Relaxed structures: Sr2Pt4Si3

One point defect at a time was put into Sr2Pt4Si3: Pt-on-Si antisite (5-fold site); Si-on-Pt antisite (3-fold site); He interstitial. The perfect cell has 36 atoms. Its lattice was held, and the atoms relaxed.

Sr2Pt4Si3 (C2), relaxed in r2SCAN:
{"group": "C2", "cell": {"a": 5.903, "b": 5.903, "c": 10.481, "beta": 106.36}, "sites": [["Pt", "4c", 0.1896, 0.5, 0.3793], ["Pt", "4c", 0.2489, 0.7499, 0.9977], ["Si", "2b", 0, 0.2502, 0.5], ["Si", "4c", 0.0706, 0.5, 0.1405], ["Sr", "4c", 0.1308, 0, 0.2614]]}

Sr2Pt4Si3 (C2), relaxed in PBEsol:
{"group": "C2", "cell": {"a": 5.843, "b": 5.843, "c": 10.463, "beta": 106.21}, "sites": [["Pt", "4c", 0.1902, 0.5, 0.3802], ["Pt", "4c", 0.2494, 0.7501, 0.999], ["Si", "2b", 0, 0.2499, 0.5], ["Si", "4c", 0.0707, 0.4999, 0.142], ["Sr", "4c", 0.1306, 0, 0.2614]]}

A neutral Pt-on-Si antisite (5-fold site) in Sr2Pt4Si3 (C2), 36-atom cell, relaxed in r2SCAN:
36
Lattice="0 -8.3486 0 8.3486 0 0 -2.0871 -2.0871 10.0565" pbc="T T T"
Pt 2.059 -8.324 0.016
Pt 6.283 -8.335 0.03
Pt 0.01 -6.274 0.035
Pt 4.166 -6.265 0.031
Pt 2.073 -4.168 0.027
Pt 6.292 -4.175 0.076
Pt 0.004 -2.058 0.082
Pt 4.172 -2.046 0.073
Si 6.262 -6.27 1.403
Si 2.075 -2.073 1.407
Si 6.269 -2.057 1.356
Si 2.092 -6.251 1.46
Sr 4.172 -8.372 2.621
Sr -0.002 -4.203 2.644
Sr 4.179 -4.091 2.55
Sr -0.001 -8.312 2.667
Pt 6.094 -6.245 3.837
Pt 2.049 -2.074 3.827
Pt 6.291 -2.072 3.805
Pt 2.265 -6.249 3.872
Si 2.045 -4.142 5.028
Si 6.31 -4.143 5.024
Si 6.266 -8.351 5.055
Si 2.073 -8.345 5.061
Pt 4.181 -4.993 5.59
Pt 4.172 -8.092 6.238
Pt -0.004 -8.396 6.251
Pt -0.001 -4.071 6.286
Sr 2.02 -6.216 7.539
Sr 6.335 -6.218 7.522
Sr 2.18 -2.087 7.464
Sr 6.168 -2.091 7.452
Pt 4.176 -4.204 8.176
Si -0.002 -8.368 8.653
Si 4.176 -8.306 8.669
Si 0.002 -4.122 8.686

A neutral Pt-on-Si antisite (5-fold site) in Sr2Pt4Si3 (C2), 36-atom cell, relaxed in PBEsol (doubtful: a reported test of magnetic order or of stability may not show what is said of it):
36
Lattice="0 -8.2636 0 8.2636 0 0 -2.0659 -2.0659 10.0465" pbc="T T T"
Pt 6.213 -8.254 0.018
Pt 2.047 -8.239 0.031
Pt 0.006 -6.204 0.029
Pt 4.126 -6.204 0.018
Pt 2.051 -4.13 0.036
Pt 6.22 -4.127 0.072
Pt -0.001 -2.039 0.064
Pt 4.136 -2.032 0.063
Si 6.194 -6.211 1.42
Si 2.048 -2.06 1.421
Si 6.211 -2.035 1.377
Si 2.072 -6.188 1.478
Sr 4.13 -8.303 2.611
Sr 4.138 -4.045 2.556
Sr 0 -8.221 2.66
Sr -0.005 -4.177 2.652
Pt 5.998 -6.19 3.841
Pt 2.006 -2.058 3.828
Pt 6.248 -2.053 3.806
Pt 2.28 -6.196 3.878
Si 6.204 -8.271 5.044
Si 2.035 -4.103 5.034
Si 6.235 -4.099 5.028
Si 2.049 -8.271 5.053
Pt 4.14 -4.98 5.615
Pt -0.004 -8.345 6.24
Pt 4.128 -7.917 6.195
Pt 0 -3.996 6.269
Sr 6.093 -2.064 7.444
Sr 1.975 -6.148 7.534
Sr 6.294 -6.148 7.517
Sr 2.171 -2.062 7.455
Pt 4.133 -4.166 8.167
Si -0.005 -8.289 8.631
Si 4.136 -8.205 8.624
Si 0.005 -4.071 8.664

A neutral Si-on-Pt antisite (3-fold site) in Sr2Pt4Si3 (C2), 36-atom cell, relaxed in r2SCAN:
36
Lattice="0 -8.3486 0 8.3486 0 0 -2.0871 -2.0871 10.0565" pbc="T T T"
Pt 0.011 -6.238 0.014
Pt 4.164 -6.236 0.018
Si 2.091 -6.265 1.429
Si 6.259 -6.27 1.405
Si 2.092 -2.084 1.421
Si 6.257 -2.08 1.408
Sr -0.001 -8.348 2.625
Sr 4.176 -8.35 2.6
Sr 4.175 -4.176 2.626
Sr 0 -4.176 2.664
Pt 2.104 -6.258 3.83
Pt 6.245 -6.257 3.813
Pt 2.099 -2.088 3.822
Pt 6.249 -2.093 3.811
Si 2.084 -8.35 5.009
Si 6.266 -8.348 5.002
Si 2.078 -4.169 5.064
Si 6.268 -4.178 5.06
Pt 0 -8.353 6.219
Pt 4.178 -8.341 6.215
Si 4.172 -4.18 6.198
Pt -0.001 -4.168 6.283
Sr 2.062 -6.281 7.444
Sr 6.286 -6.283 7.432
Sr 6.279 -2.065 7.435
Sr 2.07 -2.065 7.451
Si -0.001 -8.353 8.633
Si 4.174 -8.35 8.633
Si -0.004 -4.167 8.637
Si 4.172 -4.171 8.648
Pt 4.205 -10.425 10.034
Pt -2.083 -4.195 10.049
Pt 2.082 -4.21 10.047
Pt -0.03 -2.088 10.044
Pt -0.024 -6.261 10.055
Pt 4.205 -6.273 10.051

A neutral Si-on-Pt antisite (3-fold site) in Sr2Pt4Si3 (C2), 36-atom cell, relaxed in PBEsol:
36
Lattice="0 -8.2636 0 8.2636 0 0 -2.0659 -2.0659 10.0465" pbc="T T T"
Pt 0.009 -6.187 0.005
Pt 4.124 -6.182 0.008
Pt 2.049 -4.132 0.003
Pt 6.217 -4.142 -0.001
Si 2.068 -6.2 1.443
Si 6.197 -6.205 1.42
Si 2.069 -2.063 1.434
Si 6.195 -2.059 1.423
Sr -0.001 -8.262 2.624
Sr 4.134 -8.264 2.603
Sr 4.133 -4.132 2.625
Sr -0.001 -4.133 2.657
Pt 2.083 -6.192 3.834
Pt 6.182 -6.192 3.817
Pt 2.078 -2.068 3.825
Pt 6.187 -2.072 3.817
Si 2.062 -8.265 5.004
Si 6.203 -8.263 4.999
Si 2.052 -4.126 5.057
Si 6.209 -4.135 5.055
Pt -0.001 -8.269 6.206
Pt 4.135 -8.255 6.197
Si 4.129 -4.144 6.194
Pt -0.001 -4.128 6.268
Sr 2.043 -6.215 7.436
Sr 6.22 -6.217 7.427
Sr 2.051 -2.047 7.437
Sr 6.213 -2.047 7.427
Si -0.001 -8.267 8.608
Si 4.132 -8.263 8.605
Si -0.004 -4.126 8.615
Si 4.13 -4.133 8.623
Pt 4.148 -10.32 10.027
Pt 2.061 -4.151 10.036
Pt -2.063 -4.142 10.037
Pt -0.015 -2.065 10.04

A neutral He interstitial in Sr2Pt4Si3 (C2), 36-atom cell, relaxed in r2SCAN (doubtful: the cell, or its vacuum, may be too small for this result):
37
Lattice="0 -8.3486 0 8.3486 0 0 -2.0871 -2.0871 10.0565" pbc="T T T"
Pt 2.027 -4.186 0.011
Pt 4.178 -2.134 0.021
Pt 2.061 -0.025 0.002
Pt 8.335 -2.117 0.053
Si 6.289 -6.253 1.34
Si 2.045 -6.295 1.39
Si 6.221 -2.127 1.429
Si 2.123 -2.086 1.476
Sr 4.184 -8.255 2.531
Sr 4.168 -4.304 2.543
Sr -0.014 -8.438 2.623
Sr -0.007 -4.119 2.633
Pt 2.007 -6.279 3.802
Pt 6.331 -6.276 3.764
Pt 2.469 -2.107 3.929
Pt 5.884 -2.111 3.894
Si 2.059 -8.346 5.008
Si 6.276 -8.345 4.993
Si 2.056 -4.21 5.019
Si 6.285 -4.217 5
Pt 4.17 -8.985 6.002
Pt 4.173 -3.588 6.024
He 4.171 -6.284 6.089
Pt -0.006 -8.289 6.211
Pt -0.008 -4.271 6.234
Sr 2.118 -6.273 7.409
Sr 6.218 -6.277 7.387
Sr 1.918 -2.114 7.494
Sr 6.425 -2.106 7.47
Si 4.153 -8.449 8.495
Si 4.184 -4.117 8.524
Si 0.009 -8.318 8.628
Si -0.018 -4.24 8.659
Pt 4.19 -6.272 9.898
Pt 2.092 -8.351 10.014
Pt 6.246 -8.338 9.995
Pt 4.22 -2.11 9.968

A neutral He interstitial in Sr2Pt4Si3 (C2), 36-atom cell, relaxed in PBEsol (doubtful: the cell, or its vacuum, may be too small for this result):
37
Lattice="0 -8.2636 0 8.2636 0 0 -2.0659 -2.0659 10.0465" pbc="T T T"
Pt 2.034 -4.143 0.029
Pt 8.249 -2.094 0.04
Pt 2.046 -0.025 0.002
Si 2 -6.234 1.405
Si 6.246 -6.189 1.358
Si 2.128 -2.064 1.5
Si 6.134 -2.105 1.459
Sr 4.14 -8.135 2.532
Sr 4.128 -4.296 2.543
Sr -0.015 -8.386 2.613
Sr -0.007 -4.043 2.624
Pt 1.903 -6.215 3.802
Pt 6.344 -6.211 3.767
Pt 2.532 -2.086 3.943
Pt 5.737 -2.088 3.918
Si 2.041 -8.26 4.999
Si 6.21 -8.257 4.987
Si 2.038 -4.169 5.009
Si 6.219 -4.175 4.996
Pt 4.128 -8.906 6
He 4.129 -6.221 6.034
Pt 4.131 -3.542 6.02
Pt -0.005 -8.147 6.197
Pt -0.008 -4.283 6.222
Sr 2.124 -6.207 7.403
Sr 6.128 -6.213 7.389
Sr 1.886 -2.094 7.473
Sr 6.371 -2.085 7.458
Si 4.108 -8.375 8.466
Si 4.145 -4.065 8.497
Si 0.013 -8.224 8.599
Si -0.024 -4.204 8.634
Pt 4.139 -6.207 9.922
Pt 2.071 -8.268 9.998
Pt 6.182 -8.26 9.961
Pt 2.07 -4.17 10.044
Pt 4.151 -2.09 9.984
